Relaxed structures: Nb3Si on amorphous HfO2

The learned potential PET-MAD made the oxide and the electrode by melting and quenching. DFT then relaxed the atoms toward forces of 0.1 eV/Å.

A periodic stack of oxide and electrode (Hf42Nb53O84Si18), relaxed in r2SCAN:
197
Lattice="10.5 0 0 0 10.5 0 0 0 26.2457" pbc="T T T"
O 8.389 2.826 0.122
Hf 4.969 0.212 0.229
Hf 3.68 5.768 0.215
O 6.952 9.779 0.657
O 0.828 2.07 0.821
Hf 6.643 6.79 0.91
O 10.48 7.717 1.082
O 0.417 4.655 1.331
O 3.114 4.244 1.63
O 5.336 5.582 1.645
O 4.477 9.375 1.641
O 8.86 0.724 1.75
O 2.978 6.833 1.838
O 1.721 9.843 1.863
O 5.638 1.219 1.992
Hf 10.274 9.604 1.961
O 8.433 6.369 2.121
Hf 1.599 3.166 2.366
Hf 10.414 6.197 2.43
O 6.428 7.777 2.688
Hf 6.58 9.773 2.7
Hf 3.024 8.692 2.874
Hf 3.912 5.397 3.242
O 8.668 8.916 3.166
O 10.397 3.208 3.446
O 2.532 1.716 3.532
Hf 8.901 1.855 3.452
O 0.984 7.66 3.497
Hf 4.567 1.705 3.579
O 10.344 0.23 3.771
O 4.95 3.716 3.765
O 2.178 4.595 4.037
Hf 7.997 7.086 4.05
O 4.962 10.201 4.072
O 7.503 0.496 4.172
O 3.954 7.247 4.216
O 7.79 3.293 4.32
O 9.585 5.648 4.278
O 2.288 9.561 4.719
O 6.588 5.894 4.865
Hf 1.291 0.85 5.203
O 6.939 8.609 5.198
Hf 8.973 9.832 5.212
O 5.415 1.857 5.394
O 9.841 1.887 5.449
Hf 9.527 3.962 5.447
O 9.468 7.897 5.424
Hf 6.151 3.882 5.534
Hf 1.02 8.06 5.472
Hf 5.241 7.158 5.79
O 4.269 5.208 5.887
Hf 5.989 10.439 5.977
Hf 2.357 4.341 6.105
O 2.223 2.297 6.288
O 1.748 6.444 6.305
O 0.3 9.897 6.257
O 7.912 0.27 6.67
O 7.973 4.213 6.7
O 4.856 8.913 6.672
O 0.433 4.306 6.931
Si 5.326 2.854 7.978
Nb 7.888 2.327 8.207
Nb 4.379 5.289 8.206
Nb 7.077 5.226 8.369
Nb 1.563 6.071 8.403
Nb 2.795 2.127 8.56
Nb 8.023 10.016 8.589
Nb 5.537 8.479 8.687
Si 10.181 1.006 8.988
Nb 10.425 3.585 9.048
Si 3.498 10.174 8.992
Si 3.23 7.687 9.347
Nb 1.18 9.343 9.294
Si 7.795 7.627 9.41
Nb 5.668 0.733 9.503
Nb 9.832 6.167 9.859
Nb 5.649 3.377 10.414
Si 8.242 4.071 10.41
Nb 2.201 4.064 10.462
Nb 9.55 9.303 10.766
Nb 8.229 1.467 10.851
Nb 6.421 6.018 10.931
Nb 3.229 1.352 11.199
Nb 3.91 6.024 11.218
Nb 0.482 1.518 11.384
Nb 1.359 7.226 11.356
Nb 4.17 9.129 11.515
Nb 6.923 9.079 11.512
Si 1.675 9.77 11.89
Si 5.796 1.12 12.11
Nb 10.304 4.416 12.271
Nb 8.628 6.822 12.347
Nb 7.534 3.466 12.889
Nb 4.57 3.647 12.887
Si 1.98 3.034 13.005
Nb 5.723 6.767 13.376
Nb 10.142 9.166 13.356
Nb 8.024 0.461 13.456
Nb 2.776 5.525 13.576
Si 0.338 6.534 13.779
Nb 2.69 0.686 14.006
Nb 2.466 8.24 14.063
Nb 10.309 1.952 14.263
Nb 5.283 9.63 14.295
Nb 5.702 1.814 14.664
Nb 7.644 8.167 14.948
Nb 8.965 5.018 15.075
Si 8.027 2.507 15.338
Nb 1.009 4.242 15.259
Nb 6.268 4.575 15.315
Si 0.686 10.114 15.369
Nb 4.734 7.081 15.637
Nb 3.744 3.403 15.988
Nb 10.338 7.659 16.088
Nb 8.495 10.438 16.19
Si 4.166 0.745 16.416
Nb 2.409 6.128 16.748
Nb 2.77 9.134 16.666
Nb 1.717 1.416 16.871
Nb 9.861 2.54 17.132
Nb 5.98 9.445 17.179
Nb 6.237 2.117 17.375
Si 7.964 4.176 17.441
Si 4.864 5.224 17.515
Nb 7.209 6.627 17.589
Si 1.69 3.795 17.685
Si 0.336 9.882 17.729
Nb 10.183 5.496 17.956
Nb 4.228 7.613 18.456
Si 1.279 7.71 18.507
Nb 8.899 8.376 18.591
O 5.544 2.139 19.32
Hf 3.921 3.385 19.421
O 5.507 9.116 19.465
O 8.114 10.167 19.658
O 7.315 7.107 19.794
O 10.429 5.162 19.982
Hf 6.278 0.399 20.095
Hf 0.959 3.464 20.235
Hf 9.915 0.189 20.296
O 4.322 7.09 20.426
O 2.698 2.068 20.464
O 2.644 4.642 20.477
O 9.937 2.15 20.613
Hf 8.913 6.173 20.802
O 5.134 4.322 20.93
O 1.323 10.146 20.871
O 9.644 8.417 20.974
Hf 6.038 7.878 21.214
O 8.24 4.364 21.428
O 7.094 1.635 21.536
O 4.786 0.419 21.641
Hf 1.16 8.247 21.675
Hf 3.781 5.671 21.755
Hf 2.847 0.554 21.872
Hf 6.581 3.525 22.026
O 6.835 9.558 22.003
O 9.49 0.319 22.301
O 0.721 3.507 22.319
O 2.027 6.552 22.29
O 7.673 7.123 22.41
O 10.031 6.179 22.558
O 2.872 9.079 22.573
Hf 9.528 2.342 22.776
O 4.868 7.178 22.878
Hf 8.717 8.964 22.986
Hf 6.25 0.683 23.33
O 3.184 4.495 23.29
O 5.125 2.479 23.391
O 0.271 8.712 23.404
Hf 1.118 5.121 23.526
O 6.733 4.787 23.621
O 2.329 1.305 23.663
O 7.661 2.398 23.703
Hf 8.504 5.934 24.022
O 9.51 4.075 24.069
Hf 3.776 8.234 24.245
O 7.851 10.271 24.27
Hf 3.482 2.926 24.502
O 4.93 9.906 24.529
O 10.221 1.675 24.704
O 8.825 7.818 24.733
O 1.666 3.759 25.108
O 10.492 5.931 25.143
O 2.456 6.73 25.053
Hf 6.722 3.579 25.254
O 2.138 9.282 25.288
Hf 0.434 7.945 25.358
Hf 1.421 0.672 25.542
O 6.317 1.478 25.557
O 4.739 4.076 25.653
O 5.022 7.202 25.834
Hf 10.281 3.592 25.925
O 7.553 5.418 25.901
Hf 8.315 0.751 26.005
O 3.344 1.394 26.058
O 10.188 9.981 26.125

A periodic stack of oxide and electrode (Hf42Nb53O84Si18), relaxed in r2SCAN:
197
Lattice="10.5 0 0 0 10.5 0 0 0 25.9412" pbc="T T T"
O 0.927 0.794 0.111
Hf 5.666 2.87 0.096
Hf 7.682 6.633 0.083
O 9.517 7.825 0.326
Hf 7.699 10.418 0.613
O 4.508 1.319 0.725
O 7.015 8.562 0.687
O 3.973 8.925 0.835
O 7.341 1.872 0.932
Hf 2.527 7.395 0.925
O 1.188 5.667 1.087
O 9.44 10.264 1.54
O 6.695 6.425 1.925
O 4.067 6.555 1.937
O 2.434 0.461 2.036
Hf 0.492 1.164 2.045
O 9.513 3.155 2.016
O 5.93 3.721 1.974
Hf 5.456 8.222 1.999
Hf 9.988 8.315 2.325
O 1.502 8.399 2.328
O 6.284 10.248 2.325
O 9.412 6.268 2.518
Hf 0.326 4.604 2.715
Hf 4.335 0.843 2.848
Hf 7.731 2.816 2.8
Hf 4.425 4.829 2.959
O 1.144 2.722 3.145
O 3.917 2.867 3.29
O 8.361 8.553 3.414
O 4.122 9.325 3.49
O 2.327 4.916 3.58
O 0.326 0.006 3.673
Hf 7.741 6.492 3.685
O 8.329 1.216 3.897
O 7.834 4.424 4.02
O 6.15 7.914 4.011
Hf 2.036 9.38 4.229
Hf 7.101 9.995 4.347
O 0.29 7.76 4.44
O 5.684 1.03 4.479
O 2.997 0.868 4.567
O 5.071 5.478 4.626
O 2.856 7.414 4.568
O 10.465 4.864 4.704
Hf 2.465 2.972 4.766
Hf 1.485 6.148 5.254
Hf 9.893 0.883 5.438
Hf 4.615 7.913 5.363
O 8.476 6.676 5.604
O 1.033 2.068 5.85
O 8.589 9.815 5.8
O 0.75 9.744 5.966
Hf 4.467 0.588 6.13
Hf 8.639 4.598 6.109
O 3.288 9.378 6.078
O 5.938 9.505 6.09
O 4.082 2.641 6.228
O 8.96 2.578 6.169
O 2.484 4.641 6.242
Hf 9.763 8.177 6.271
O 6.712 4.445 6.645
Hf 4.686 4.598 6.692
O 4.458 6.684 6.876
O 0.948 7.081 6.944
Nb 1.321 1.976 7.847
Nb 1.865 9.798 7.763
Nb 9.133 2.431 8.226
Nb 6.654 9.274 8.195
Nb 1.865 4.556 8.469
Nb 3.938 2.072 8.618
Nb 6.956 4.002 8.696
Si 9.546 5.127 8.699
Nb 4.753 7.263 8.832
Nb 9.315 10.071 8.933
Nb 0.691 7.589 8.993
Si 4.171 9.998 9.08
Si 4.494 4.546 9.293
Nb 6.418 1.071 9.604
Nb 8.167 7.251 9.601
Si 0.267 3.073 10.146
Nb 1.247 0.41 10.219
Nb 2.63 8.524 10.733
Nb 2.744 3.207 10.895
Nb 3.109 5.947 10.911
Nb 8.845 1.373 11.047
Nb 6.142 5.955 11.044
Nb 5.363 8.836 10.986
Si 7.724 9.555 11.006
Nb 8.496 4.297 11.067
Nb 0.363 5.672 11.054
Nb 5.624 3.167 11.437
Nb 10.162 8.768 11.435
Nb 3.72 0.736 11.458
Si 8.552 6.736 12.152
Nb 6.222 0.588 12.62
Nb 0.682 1.93 12.572
Si 1.635 9.888 12.835
Si 4.703 7.16 12.878
Si 1.739 4.327 13.139
Nb 2.046 7.06 13.157
Nb 8.351 2.497 13.352
Nb 4.254 4.699 13.406
Nb 9.1 10.328 13.617
Nb 9.747 5 13.691
Nb 6.861 5.304 13.658
Nb 6.972 8.354 13.672
Nb 4.052 9.444 14.021
Si 5.895 2.849 14.054
Nb 3.325 2.11 14.278
Nb 10.132 7.697 14.403
Nb 0.51 2.923 15.323
Nb 1.065 0.053 15.356
Nb 6.492 0.697 15.421
Si 2.139 8.155 15.368
Nb 2.007 5.393 15.538
Nb 4.491 6.775 15.483
Nb 8.059 3.654 15.655
Si 9.112 1.283 15.987
Nb 7.63 6.581 16.172
Nb 5.224 4.137 16.286
Si 10.054 5.49 16.341
Si 5.971 8.731 16.271
Nb 8.566 9.348 16.332
Nb 3.553 9.838 16.686
Si 4.543 1.701 16.816
Nb 0.241 8.019 17.114
Nb 2.255 2.726 17.264
Si 2.752 7.359 17.618
Si 3.423 5.098 17.718
Nb 7.043 1.794 17.767
Nb 0.401 0.546 17.877
Si 7.209 4.557 17.956
Hf 9.659 3.426 18.186
Nb 5.5 6.583 18.238
Nb 8.883 6.606 18.628
Nb 1.06 5.574 18.673
O 7.126 0.109 19.167
O 9.418 1.621 19.23
O 1.97 1.871 19.371
Hf 4.007 1.62 19.616
O 5.889 2.465 19.873
O 4.821 7.762 19.89
O 7.621 7.546 20.091
O 0.645 10.205 20.054
O 4.406 10.342 20.117
O 0.002 3.724 20.242
O 5.283 5.306 20.222
Hf 6.096 9.314 20.34
Hf 7.735 1.574 20.488
O 2.167 5.398 20.526
O 10.361 6.774 20.453
Hf 0.426 1.651 20.709
Hf 3.769 6.476 21.065
Hf 0.453 8.66 21.202
Hf 5.594 3.833 21.427
O 3.947 2.495 21.584
Hf 0.399 5.14 21.579
O 2.235 7.853 21.614
O 6.748 0.339 21.791
O 9.272 1.071 21.841
O 7.445 3.058 21.944
Hf 7.857 7.02 22.023
O 6.327 8.373 22.203
O 9.235 8.477 22.28
O 9.048 5.339 22.448
O 1.192 2.21 22.46
O 4.058 4.764 22.528
O 6.481 5.416 22.845
O 4.249 7.216 23.014
O 0.891 9.527 23.113
O 1.543 4.712 23.162
Hf 2.89 3.098 23.258
Hf 7.757 1.093 23.408
Hf 2.441 8.092 23.679
Hf 7.954 4.196 23.838
O 0.546 6.985 23.827
O 9.148 2.582 24.023
Hf 5.698 8.708 24.064
O 6.554 2.541 24.231
O 7.926 7.616 24.186
O 3.867 9.502 24.215
O 2.671 1.39 24.329
Hf 0.393 1.555 24.285
Hf 4.803 5.583 24.285
Hf 9.857 8.568 24.323
O 9.18 0.057 24.648
O 6.655 10.375 24.687
O 4.104 3.767 24.964
O 2.849 6.397 25.036
O 0.95 3.299 25.128
Hf 0.729 5.252 25.05
O 9.172 5.241 25.221
O 5.623 7.128 25.288
O 6.612 4.819 25.39
O 1.685 8.79 25.524
Hf 2.906 0.094 25.871

A periodic stack of oxide and electrode (Hf42Nb53O84Si18), relaxed in r2SCAN:
197
Lattice="10.5 0 0 0 10.5 0 0 0 25.864" pbc="T T T"
O 6.472 0.618 0.072
Hf 5.17 9.668 0.313
Hf 1.9 9.882 0.298
O 0.405 0.692 0.436
O 7.594 3.325 0.513
O 6.588 8.222 0.705
O 9.257 6.265 0.837
O 4.845 2.676 0.919
O 6.785 5.709 0.937
O 3.458 0.339 1.099
O 1.47 5.779 1.205
O 4.023 6.342 1.345
O 10.131 3.458 1.362
Hf 6.669 1.878 1.583
O 2.505 3.547 1.616
O 2.132 8.352 1.683
O 8.226 0.529 1.919
Hf 8.336 4.717 1.855
Hf 10.021 1.525 2.021
Hf 0.198 7.262 1.991
O 9.901 9.006 2.135
Hf 5.833 7 2.208
O 4.799 8.864 2.297
Hf 3.436 1.941 2.423
Hf 3.081 5.112 2.709
O 1.42 1.272 2.793
O 5.303 1.196 3.01
O 8.02 2.822 3.067
O 6.986 5.443 3.347
O 4.601 4.017 3.401
O 9.679 5.773 3.401
O 7.254 7.942 3.415
Hf 3.182 8.447 3.421
Hf 8.441 9.599 3.384
O 1.326 7.446 3.799
O 4.293 6.795 3.916
O 9.746 0.676 3.995
O 1.871 4.705 4.334
O 3.103 10.191 4.344
O 3.069 2.173 4.568
O 7.287 0.304 4.657
Hf 8.203 6.641 4.72
O 9.285 8.381 4.812
Hf 5.241 0.391 4.891
Hf 1.31 0.947 4.853
Hf 6.047 4.408 4.881
Hf 8.373 2.091 4.973
O 10.467 2.619 5.084
O 8.345 4.263 5.237
Hf 10.483 4.603 5.154
O 6.209 2.456 5.471
O 5.305 8.966 5.647
O 6.53 6.305 5.734
Hf 0.63 8.002 5.659
Hf 2.884 3.638 5.934
O 4.385 4.961 5.96
O 2.678 7.728 6.039
Hf 4.637 7.067 6.123
O 0.622 9.969 6.055
O 9.934 6.339 6.184
O 4.563 0.802 6.748
O 1.204 4.323 6.779
Nb 5.826 2.293 7.701
Nb 5.38 9.557 7.775
Nb 2.964 0.823 8.093
Si 8.652 2.607 8.079
Nb 2.49 8.2 8.118
Nb 0.924 2.667 8.206
Nb 0.078 9.722 8.164
Si 7.015 4.514 8.332
Nb 9.98 6.863 8.303
Si 8.099 8.516 8.531
Si 3.573 3.291 8.732
Nb 7.545 0.434 8.803
Si 4.747 6.939 9.073
Nb 2.124 5.615 9.21
Nb 9.591 4.407 9.562
Si 3.842 9.453 9.833
Nb 7.585 6.372 9.974
Si 0.868 8.078 10.116
Nb 4.785 1.281 10.166
Nb 9.744 1.535 10.43
Nb 1.665 0.029 10.544
Nb 7.369 3.035 10.501
Nb 4.925 4.562 10.466
Nb 6.245 8.878 10.46
Nb 1.873 3.088 10.669
Nb 9.189 9.296 11.034
Nb 3.094 7.304 11.177
Si 7.186 0.605 11.286
Nb 0.005 6.071 11.395
Nb 5.617 6.903 12.119
Si 8.245 7.311 12.421
Nb 4.058 10 12.443
Nb 5.458 2.327 12.576
Nb 10.187 3.558 12.566
Nb 7.55 4.722 12.634
Nb 1.28 8.35 12.801
Nb 2.804 2.164 13.095
Nb 0.559 0.536 13.292
Nb 8.292 1.694 13.262
Nb 6.824 9.516 13.268
Nb 4.675 5.007 13.578
Nb 2.093 5.354 13.814
Nb 10.004 5.964 14.137
Nb 3.973 8.115 14.231
Nb 9.291 8.901 14.339
Si 6.401 2.924 14.812
Nb 6.978 6.714 14.761
Nb 0.453 2.615 15.074
Nb 2.761 0.078 15.31
Nb 5.451 0.612 15.279
Nb 3.621 3.167 15.517
Nb 8.368 4.32 15.537
Nb 1.063 7.845 15.718
Si 7.185 9.039 15.792
Nb 8.236 0.931 15.948
Si 0.254 0.003 16.035
Si 5.766 4.833 16.266
Nb 3.803 6.492 16.336
Si 9.101 6.948 16.368
Nb 0.882 4.711 16.541
Si 4.501 9.082 16.797
Si 9.306 3.116 17.532
Nb 6.458 7.28 17.532
Si 4.035 1.232 17.553
Nb 1.432 2.08 17.568
Nb 6.417 2.655 17.583
Nb 2.062 9.231 17.791
Nb 3.756 4.271 17.928
Nb 9.309 9.035 17.861
Si 1.725 6.576 17.977
Nb 6.603 10.067 17.977
O 7.095 6.356 19.237
O 0.555 9.77 19.158
O 1.024 2.418 19.576
O 6.714 2.61 19.775
Hf 1.018 4.41 19.838
O 9.239 8.174 19.782
O 2.89 8.468 19.892
O 3.177 4.369 20.019
O 6.353 10.075 19.958
Hf 7.683 4.588 20.052
Hf 3.818 6.593 20.205
O 9.637 5.066 20.398
Hf 4.251 9.951 20.395
Hf 4.661 2.994 20.547
Hf 0.692 7.914 20.452
Hf 7.338 8.087 20.542
O 9.154 1.16 20.642
Hf 0.573 0.729 20.709
O 2.769 0.821 20.676
O 5.747 4.631 20.905
O 1.959 6.314 21.026
O 5.197 7.982 21.025
Hf 7.291 0.986 21.192
O 5.088 1.245 21.415
O 7.638 6.399 21.72
O 0.927 9.366 21.737
O 0.892 4.244 21.957
O 7.996 3.879 22.13
O 7.562 9.57 22.054
O 4.29 6.036 22.291
O 10.27 7.128 22.271
O 3.78 9.674 22.376
O 1.056 1.589 22.473
O 3.522 3.252 22.58
Hf 9.673 5.166 22.614
Hf 3.037 1.065 22.78
Hf 6.294 5.296 22.808
Hf 2.437 5.166 22.882
O 7.246 1.474 23.115
Hf 4.487 8.046 23.276
O 9.73 10.32 23.401
O 2.574 7.237 23.611
Hf 0.225 8.598 23.606
O 5.888 3.75 24.118
O 5.937 6.773 24.138
Hf 7.732 10.205 24.092
O 9.929 3.38 24.238
O 8.137 5.292 24.164
O 0.765 5.507 24.246
O 5.87 9.309 24.23
O 1.713 10.291 24.201
Hf 0.163 1.387 24.301
Hf 7.879 3.03 24.33
O 4.207 1.208 24.375
O 8.767 8.349 24.517
O 1.911 2.591 24.943
Hf 4.156 3.055 24.947
O 3.099 4.926 24.929
O 8.741 1.323 25.066
O 3.655 8.601 25.327
Hf 7.652 6.903 25.353
O 0.865 8.095 25.545
Hf 2.603 6.856 25.673
Hf 0.969 4.137 25.759

A periodic stack of oxide and electrode (Hf42Nb53O84Si18), relaxed in r2SCAN:
197
Lattice="10.5 0 0 0 10.5 0 0 0 25.378" pbc="T T T"
O 8.98 8.57 0.033
O 4.442 0.265 0.117
O 9.188 0.432 0.133
Hf 5.484 4.35 0.207
Hf 2.936 1.643 0.436
O 0.182 4.261 0.397
Hf 7.659 7.001 0.45
Hf 3.666 7.072 0.57
O 1.045 1.101 0.822
O 6.911 10.361 1.046
O 5.487 7.807 1.09
O 8.792 2.842 1.202
O 1.87 6.212 1.239
O 6.996 5.305 1.426
O 9.484 6.363 1.362
O 3.135 8.724 1.587
O 4.346 5.417 1.699
O 0.488 9.252 1.653
Hf 7.118 1.885 1.793
O 2.829 3.099 1.937
Hf 5.041 9.718 1.85
O 5.454 3.146 1.966
Hf 8.998 9.589 1.997
Hf 9.173 4.575 2.223
O 7.777 8.036 2.349
O 3.334 0.615 2.356
Hf 2.254 4.908 2.774
O 8.51 0.747 2.985
O 0.357 3.766 3.018
Hf 1.944 9.727 2.983
O 5.829 0.932 3.204
Hf 5.728 5.032 3.238
O 7.571 3.635 3.321
Hf 4.121 2.228 3.534
O 4.833 9.08 3.767
O 8.954 5.762 3.938
O 0.923 0.652 3.988
O 9.697 9.009 3.955
O 3.741 5.723 4.065
Hf 8.045 7.585 4.336
O 1.234 5.686 4.44
O 6.167 6.673 4.369
Hf 0.742 2.526 4.51
O 2.641 3.421 4.499
O 2.267 8.453 4.531
O 5.423 3.575 4.629
Hf 8.887 0.245 5.002
O 3.888 0.995 5.013
O 9.29 2.308 5.036
Hf 4.257 7.561 4.991
O 7.357 9.38 4.977
Hf 7.35 3.14 5.333
Hf 5.543 10.448 5.282
Hf 9.954 5.396 5.745
O 7.125 1.22 5.857
Hf 0.619 8.413 5.869
Hf 2.497 5.069 5.984
O 9.272 7.367 5.993
O 0.738 3.739 6.198
O 8.129 4.64 6.292
O 4.946 8.857 6.383
O 10.223 10.17 6.372
O 3.952 6.351 6.639
O 0.917 6.48 6.705
Si 4.128 1.766 8.043
Nb 6.881 1.396 8.07
Nb 1.218 2.933 8.144
Si 2.172 8.843 8.052
Nb 5.078 9.755 8.304
Nb 7.935 4.472 8.389
Nb 9.834 7.055 8.364
Nb 10.289 10.162 8.539
Nb 3.998 6.97 8.673
Si 7.893 9.231 8.688
Si 9.267 2.218 8.947
Si 1.994 5.43 8.85
Si 7.229 6.915 8.905
Si 5.589 3.394 9.25
Nb 2.273 0.553 9.43
Nb 10.478 4.439 9.976
Nb 3.009 3.216 10.114
Nb 1.307 7.65 10.196
Si 3.624 9.131 10.368
Nb 5.112 1.056 10.532
Nb 5.719 5.606 10.62
Nb 7.959 0.499 10.701
Nb 6.14 8.508 10.675
Nb 7.671 3.133 10.922
Nb 8.619 6.081 11.043
Nb 0.29 1.83 11.094
Nb 9.173 8.671 11.144
Nb 2.935 5.456 11.428
Si 2.784 1.354 12.05
Nb 1.521 9.56 12.161
Nb 4.561 3.319 12.322
Si 9.726 4.067 12.428
Nb 3.702 7.569 12.409
Si 9.796 0.129 12.633
Nb 4.72 10.07 12.734
Nb 0.858 6.52 12.8
Si 6.42 1.813 12.945
Nb 1.648 3.517 13.03
Nb 6.921 7.464 13.03
Nb 7.326 4.439 13.4
Nb 7.43 10.043 13.365
Si 5.109 5.688 13.47
Si 9.101 6.354 13.726
Nb 8.8 2.026 14.036
Nb 9.802 8.84 14.422
Nb 0.805 1.127 14.547
Nb 2.217 8.632 14.69
Nb 3.426 0.969 14.804
Nb 2.855 5.526 14.778
Nb 4.919 8.158 14.909
Nb 5.284 3.503 15.066
Nb 10.195 4.337 15.053
Nb 6.049 0.632 15.497
Si 7.357 8.794 15.535
Si 2.111 3.134 15.657
Nb 7.549 6.251 15.707
Nb 0.364 6.89 16.05
Si 5.02 5.945 16.419
Nb 8.571 0.423 16.454
Nb 7.404 3.346 16.695
Si 3.731 9.846 16.8
Nb 0.895 9.757 16.889
Nb 10.395 2.512 17.082
Nb 2.979 7.402 17.126
Nb 3.972 3.778 17.468
Nb 8.831 8.397 17.584
Nb 1.538 4.772 17.663
Nb 9.292 5.323 17.682
Nb 5.837 8.405 17.665
Nb 2.44 1.537 17.853
Nb 5.332 1.056 18.045
O 8.519 1.891 18.093
O 7.562 4.443 18.643
O 10.488 9.193 18.894
Hf 9.824 0.612 19.199
Hf 0.632 7.293 19.304
O 5.664 9.793 19.335
O 5.65 7.044 19.392
O 4.554 4.308 19.476
O 2.712 7.974 19.49
Hf 3.849 6.16 19.564
O 8.069 8.269 19.612
O 9.612 5.842 19.742
O 1.773 5.402 19.766
Hf 7.376 2.861 19.93
Hf 7.475 6.262 19.858
Hf 3.713 9.637 20.032
O 2.743 0.927 20.114
O 5.607 1.849 20.075
O 8.028 0.547 20.377
Hf 3.821 2.699 20.444
O 9.373 2.672 20.529
Hf 0.303 4.171 20.489
Hf 7.018 9.283 20.944
O 0.244 0.629 21.055
O 7.359 4.666 21.127
O 0.66 7.54 21.331
O 1.941 3.134 21.605
O 6.932 7.224 21.706
O 5.067 9.139 21.72
O 3.76 6.504 21.765
O 2.592 9.511 21.989
Hf 9.073 1.251 22.13
O 10.036 4.887 22.122
O 7.258 2.453 22.162
O 4.535 3.722 22.198
Hf 1.783 0.981 22.321
O 3.894 1.29 22.503
Hf 2.046 7.491 22.583
O 8.291 9.905 22.602
Hf 8.32 4.535 22.933
Hf 5.438 6.806 23.008
Hf 5.637 2.264 23.289
Hf 2.872 4.09 23.357
O 6.066 0.316 23.544
O 0.076 0.695 23.5
Hf 4.191 9.948 23.5
O 9.208 2.806 23.571
O 1.654 5.666 23.587
O 6.485 5.219 23.901
O 3.893 7.995 24.026
O 1.739 2.618 24.187
O 6.672 8.065 24.244
O 2.333 0.029 24.263
O 8.87 5.991 24.333
O 1.027 8.016 24.347
O 4.143 5.564 24.493
Hf 7.595 9.843 24.489
O 4.127 3.028 24.709
Hf 0.512 9.857 25.043
O 6.603 2.647 25.078
Hf 0.259 6.15 25.134
Hf 10.258 2.377 25.212
